Relaxed structures from a DFT study of the Σ7 (0001) twist grain boundary in hcp Ru

They can include metastable forms and reference structures, such as a clean host or a free molecule. Learned potentials proposed many of the starting structures, and made any amorphous part.

One form of the boundary (Ru84), relaxed in r2SCAN:
84
Lattice="6.1959 3.5772 0 -6.1959 3.5772 0 0 0 25.8435" pbc="T T T"
Ru -1.177 1.028 1.07
Ru 3.242 2.555 1.082
Ru 0.592 3.069 1.082
Ru -2.065 3.577 1.098
Ru -4.717 4.083 1.07
Ru 2.362 5.108 1.082
Ru -0.302 5.621 1.07
Ru 0.314 1.534 3.207
Ru -2.368 2.051 3.205
Ru 4.71 3.082 3.207
Ru 2.065 3.577 3.163
Ru -0.592 4.078 3.205
Ru -3.236 4.603 3.205
Ru 1.171 6.115 3.207
Ru -1.158 1.089 5.275
Ru 3.253 2.571 5.306
Ru 0.6 3.052 5.306
Ru -4.674 4.035 5.275
Ru 2.343 5.109 5.306
Ru -0.365 5.607 5.275
Ru -2.065 3.577 5.367
Ru 1.158 1.089 7.647
Ru -3.253 2.571 7.616
Ru -0.6 3.052 7.616
Ru 2.065 3.577 7.555
Ru 4.674 4.035 7.647
Ru -2.343 5.109 7.616
Ru 0.365 5.607 7.647
Ru -0.314 1.534 9.715
Ru 2.368 2.051 9.716
Ru -4.71 3.082 9.715
Ru 0.592 4.078 9.716
Ru 3.236 4.603 9.716
Ru -1.171 6.115 9.715
Ru -2.065 3.577 9.759
Ru -3.242 2.555 11.84
Ru -0.592 3.069 11.84
Ru 2.065 3.577 11.823
Ru -2.362 5.108 11.84
Ru 1.177 1.028 11.852
Ru 4.717 4.083 11.852
Ru 0.302 5.621 11.852
Ru -0.302 1.534 13.991
Ru 2.362 2.047 14.003
Ru -4.717 3.072 13.991
Ru -2.065 3.577 14.02
Ru 0.592 4.085 14.003
Ru 3.242 4.599 14.003
Ru -1.177 6.126 13.991
Ru 1.171 1.039 16.129
Ru -3.236 2.552 16.127
Ru -0.592 3.076 16.127
Ru 2.065 3.577 16.084
Ru 4.71 4.072 16.129
Ru -2.368 5.104 16.127
Ru 0.314 5.62 16.129
Ru -0.365 1.547 18.197
Ru 2.343 2.046 18.227
Ru -4.674 3.119 18.197
Ru 0.6 4.102 18.227
Ru 3.253 4.584 18.227
Ru -1.158 6.065 18.197
Ru -2.065 3.577 18.288
Ru -2.343 2.046 20.538
Ru 2.065 3.577 20.477
Ru -0.6 4.102 20.538
Ru -3.253 4.584 20.538
Ru 0.365 1.547 20.568
Ru 4.674 3.119 20.568
Ru 1.158 6.065 20.568
Ru -1.171 1.039 22.637
Ru 3.236 2.552 22.638
Ru 0.592 3.076 22.638
Ru -4.71 4.072 22.637
Ru 2.368 5.104 22.638
Ru -0.314 5.62 22.637
Ru -2.065 3.577 22.681
Ru 2.065 3.577 24.745
Ru 0.302 1.534 24.774
Ru -2.362 2.047 24.762
Ru 4.717 3.072 24.774
Ru -0.592 4.085 24.762
Ru -3.242 4.599 24.762
Ru 1.177 6.126 24.774

The boundary's supercell (Ru252), relaxed in r2SCAN:
252
Lattice="12.3917 0 0 -6.1959 10.7316 0 0 0 25.8435" pbc="T T T"
Ru 4.131 0 1.098
Ru 1.48 0.507 1.068
Ru 11.214 1.028 1.068
Ru 8.558 1.529 1.082
Ru 5.895 2.043 1.068
Ru 3.242 2.556 1.082
Ru 0.593 3.069 1.082
Ru -2.065 3.577 1.098
Ru 7.676 4.084 1.068
Ru 5.018 4.605 1.068
Ru 2.362 5.107 1.082
Ru -0.301 5.62 1.068
Ru -2.954 6.133 1.082
Ru 6.789 6.646 1.082
Ru 4.131 7.154 1.098
Ru 1.48 7.661 1.068
Ru -1.178 8.182 1.068
Ru -3.834 8.684 1.082
Ru 5.895 9.197 1.068
Ru 3.242 9.71 1.082
Ru 0.593 10.224 1.082
Ru 8.262 0 3.161
Ru 5.607 0.5 3.205
Ru 2.96 1.028 3.205
Ru 0.315 1.533 3.205
Ru 10.023 2.049 3.205
Ru 7.367 2.539 3.205
Ru 4.712 3.083 3.205
Ru 2.066 3.577 3.161
Ru -0.589 4.078 3.205
Ru 9.156 4.605 3.205
Ru 6.511 5.11 3.205
Ru 3.827 5.627 3.205
Ru 1.171 6.116 3.205
Ru -1.484 6.66 3.205
Ru -4.13 7.155 3.161
Ru 5.607 7.655 3.205
Ru 2.96 8.182 3.205
Ru 0.315 8.687 3.205
Ru -2.369 9.204 3.205
Ru -5.025 9.694 3.205
Ru 4.712 10.238 3.205
Ru 1.525 0.461 5.274
Ru 11.232 1.09 5.274
Ru 8.537 1.529 5.307
Ru 5.834 2.027 5.274
Ru 3.252 2.575 5.308
Ru 0.605 3.052 5.308
Ru 7.721 4.038 5.274
Ru 5.036 4.667 5.274
Ru 2.341 5.106 5.307
Ru -0.362 5.604 5.274
Ru -2.944 6.152 5.308
Ru 6.801 6.629 5.308
Ru 1.525 7.615 5.274
Ru -1.16 8.244 5.274
Ru -3.855 8.683 5.308
Ru 5.833 9.182 5.274
Ru 3.252 9.73 5.308
Ru 0.605 10.206 5.308
Ru 4.131 0 5.356
Ru -2.065 3.577 5.356
Ru 4.131 7.155 5.356
Ru 8.261 0 7.566
Ru 10.867 0.46 7.648
Ru 1.16 1.09 7.648
Ru 3.854 1.529 7.615
Ru 6.558 2.027 7.648
Ru 9.14 2.575 7.614
Ru -0.605 3.051 7.614
Ru 2.065 3.577 7.566
Ru 4.671 4.037 7.648
Ru 7.356 4.667 7.648
Ru -2.341 5.106 7.614
Ru 0.362 5.604 7.648
Ru 2.944 6.152 7.614
Ru 5.591 6.629 7.614
Ru -4.132 7.155 7.566
Ru -1.525 7.615 7.648
Ru 1.16 8.244 7.648
Ru 3.855 8.683 7.614
Ru 6.559 9.181 7.648
Ru -3.252 9.729 7.614
Ru -0.605 10.206 7.614
Ru 6.785 0.5 9.717
Ru 9.431 1.028 9.717
Ru -0.315 1.533 9.717
Ru 2.369 2.049 9.717
Ru 5.025 2.539 9.717
Ru 7.68 3.083 9.717
Ru 0.589 4.077 9.717
Ru 3.235 4.605 9.717
Ru 5.881 5.11 9.717
Ru 8.565 5.627 9.716
Ru -1.171 6.116 9.717
Ru 1.484 6.66 9.717
Ru 6.785 7.655 9.717
Ru -2.96 8.182 9.717
Ru -0.315 8.687 9.717
Ru 2.369 9.204 9.717
Ru 5.025 9.693 9.717
Ru -4.712 10.237 9.717
Ru 4.13 0 9.76
Ru -2.066 3.577 9.76
Ru 4.13 7.154 9.76
Ru 8.261 0 11.824
Ru 3.834 1.53 11.84
Ru 9.15 2.556 11.84
Ru -0.593 3.069 11.839
Ru 2.065 3.577 11.824
Ru -2.362 5.107 11.84
Ru 2.954 6.133 11.84
Ru 5.603 6.646 11.84
Ru -4.131 7.154 11.824
Ru 3.834 8.684 11.84
Ru -3.242 9.71 11.84
Ru -0.593 10.224 11.84
Ru 10.912 0.507 11.854
Ru 1.178 1.028 11.854
Ru 6.496 2.043 11.854
Ru 4.716 4.084 11.854
Ru 7.374 4.605 11.854
Ru 0.301 5.62 11.854
Ru -1.48 7.661 11.854
Ru 1.178 8.182 11.854
Ru 6.496 9.197 11.854
Ru 4.131 0 14.02
Ru 6.789 0.508 14.004
Ru 9.438 1.022 14.004
Ru -0.301 1.534 13.989
Ru 2.362 2.048 14.004
Ru 5.018 2.549 13.989
Ru 7.676 3.07 13.989
Ru -2.065 3.577 14.02
Ru 0.593 4.085 14.004
Ru 3.242 4.599 14.004
Ru 5.895 5.112 13.989
Ru 8.558 5.625 14.004
Ru -1.178 6.127 13.99
Ru 1.48 6.648 13.99
Ru 4.131 7.154 14.02
Ru 6.789 7.662 14.004
Ru -2.954 8.176 14.004
Ru -0.301 8.689 13.99
Ru 2.362 9.202 14.004
Ru 5.018 9.704 13.99
Ru -4.716 10.225 13.99
Ru 8.262 0 16.083
Ru 10.908 0.494 16.126
Ru 1.171 1.038 16.126
Ru 3.827 1.528 16.127
Ru 6.511 2.045 16.126
Ru 9.156 2.55 16.127
Ru -0.589 3.077 16.127
Ru 2.066 3.577 16.083
Ru 4.712 4.071 16.126
Ru 7.367 4.615 16.126
Ru -2.369 5.105 16.127
Ru 0.315 5.622 16.127
Ru 2.96 6.127 16.127
Ru 5.607 6.654 16.127
Ru -4.13 7.154 16.083
Ru -1.484 7.648 16.127
Ru 1.171 8.193 16.127
Ru 3.827 8.682 16.127
Ru 6.511 9.199 16.127
Ru -3.235 9.704 16.127
Ru -0.589 10.231 16.127
Ru 6.8 0.526 18.229
Ru 9.448 1.003 18.229
Ru -0.363 1.55 18.195
Ru 2.341 2.048 18.229
Ru 5.036 2.487 18.195
Ru 7.721 3.117 18.195
Ru 0.605 4.103 18.229
Ru 3.252 4.58 18.229
Ru 5.833 5.127 18.195
Ru 8.537 5.626 18.229
Ru -1.16 6.064 18.196
Ru 1.525 6.694 18.196
Ru 6.801 7.68 18.23
Ru -2.944 8.156 18.23
Ru -0.362 8.704 18.195
Ru 2.342 9.203 18.229
Ru 5.036 9.642 18.195
Ru -4.671 10.271 18.196
Ru 4.131 0 18.278
Ru -2.064 3.577 18.278
Ru 4.131 7.155 18.278
Ru 8.26 0 20.488
Ru 5.591 0.526 20.536
Ru 2.943 1.002 20.536
Ru 10.051 2.048 20.536
Ru 2.064 3.577 20.487
Ru -0.605 4.103 20.536
Ru 9.14 4.579 20.536
Ru 3.855 5.626 20.536
Ru -4.131 7.154 20.488
Ru 5.591 7.68 20.536
Ru 2.944 8.156 20.536
Ru -2.341 9.203 20.536
Ru 0.363 1.55 20.57
Ru 7.356 2.487 20.57
Ru 4.671 3.117 20.57
Ru 6.558 5.127 20.57
Ru 1.16 6.064 20.57
Ru -1.525 6.694 20.57
Ru 0.362 8.704 20.57
Ru -5.036 9.641 20.57
Ru 4.671 10.271 20.57
Ru 1.484 0.494 22.639
Ru 11.221 1.038 22.639
Ru 8.565 1.528 22.638
Ru 5.881 2.044 22.639
Ru 3.236 2.549 22.638
Ru 0.589 3.077 22.638
Ru 7.68 4.071 22.639
Ru 5.025 4.615 22.639
Ru 2.369 5.105 22.638
Ru -0.315 5.622 22.639
Ru -2.96 6.126 22.639
Ru 6.785 6.654 22.639
Ru 1.484 7.648 22.639
Ru -1.171 8.192 22.639
Ru -3.827 8.682 22.639
Ru 5.881 9.199 22.639
Ru 3.235 9.704 22.638
Ru 0.589 10.231 22.639
Ru 4.13 0 22.682
Ru -2.066 3.577 22.682
Ru 4.13 7.154 22.682
Ru 8.261 0 24.746
Ru 2.065 3.577 24.746
Ru -4.131 7.154 24.746
Ru 5.603 0.508 24.761
Ru 2.954 1.021 24.761
Ru 0.3 1.534 24.776
Ru 10.03 2.048 24.761
Ru 7.374 2.549 24.776
Ru 4.716 3.071 24.776
Ru -0.593 4.085 24.761
Ru 9.15 4.599 24.761
Ru 6.496 5.112 24.776
Ru 3.834 5.625 24.761
Ru 1.178 6.126 24.776
Ru -1.48 6.648 24.776
Ru 5.603 7.662 24.761
Ru 2.954 8.176 24.761
Ru 0.3 8.689 24.776
Ru -2.362 9.202 24.762
Ru -5.018 9.704 24.776
Ru 4.716 10.225 24.776

The cleaved cell (Ru84), relaxed in r2SCAN:
84
Lattice="6.1959 3.5772 0 -6.1959 3.5772 0 0 0 38.8435" pbc="T T F"
Ru 1.138 1.099 7.706
Ru -3.288 2.629 7.705
Ru -0.628 3.14 7.705
Ru 2.023 3.652 7.703
Ru 4.678 4.162 7.706
Ru -2.402 5.188 7.705
Ru 0.256 5.696 7.707
Ru -1.222 6.208 9.75
Ru -0.335 1.608 9.75
Ru 2.32 2.118 9.753
Ru -4.761 3.14 9.75
Ru -2.106 3.651 9.754
Ru 0.548 4.163 9.752
Ru 3.205 4.676 9.752
Ru 1.141 1.095 11.885
Ru -3.283 2.628 11.881
Ru -0.631 3.141 11.879
Ru 2.025 3.65 11.872
Ru 4.681 4.162 11.887
Ru -2.402 5.182 11.88
Ru 0.255 5.694 11.885
Ru -0.341 1.604 14.036
Ru 2.323 2.114 14.04
Ru -4.757 3.145 14.036
Ru -2.102 3.646 14.05
Ru 0.554 4.158 14.038
Ru 3.204 4.669 14.04
Ru -1.214 6.197 14.034
Ru 2.028 3.64 16.127
Ru 1.134 1.107 16.166
Ru -3.277 2.621 16.173
Ru -0.624 3.144 16.166
Ru 4.672 4.142 16.171
Ru -2.404 5.168 16.165
Ru 0.279 5.686 16.166
Ru -0.404 1.616 18.239
Ru -4.714 3.186 18.241
Ru -1.197 6.139 18.225
Ru 2.312 2.092 18.27
Ru -2.102 3.625 18.311
Ru 0.58 4.17 18.268
Ru 3.214 4.652 18.257
Ru 2.089 3.521 20.533
Ru 0.403 1.478 20.603
Ru -2.294 1.994 20.576
Ru 4.719 3.048 20.618
Ru -0.56 4.034 20.587
Ru -3.228 4.532 20.573
Ru 1.198 5.995 20.604
Ru -1.131 0.975 22.678
Ru 3.274 2.487 22.678
Ru 0.632 3.005 22.671
Ru -2.03 3.513 22.717
Ru -4.67 4.005 22.678
Ru 2.411 5.041 22.678
Ru -0.273 5.552 22.673
Ru 0.345 1.462 24.808
Ru -2.318 1.977 24.805
Ru 4.76 3.004 24.809
Ru 2.107 3.51 24.794
Ru -0.55 4.017 24.803
Ru -3.203 4.531 24.803
Ru 1.219 6.056 24.807
Ru -1.137 0.951 26.958
Ru 3.287 2.483 26.964
Ru 0.634 2.996 26.963
Ru -2.022 3.505 26.971
Ru -4.677 4.018 26.959
Ru 2.405 5.037 26.964
Ru -0.251 5.549 26.957
Ru 0.34 1.461 29.093
Ru -2.316 1.969 29.091
Ru 4.765 2.992 29.094
Ru 2.109 3.504 29.089
Ru -0.544 4.015 29.092
Ru -3.201 4.527 29.091
Ru 1.225 6.059 29.093
Ru -1.135 0.95 31.137
Ru 3.293 2.48 31.139
Ru 0.633 2.992 31.139
Ru -2.021 3.503 31.141
Ru -4.674 4.013 31.138
Ru 2.406 5.04 31.139
Ru -0.252 5.547 31.137
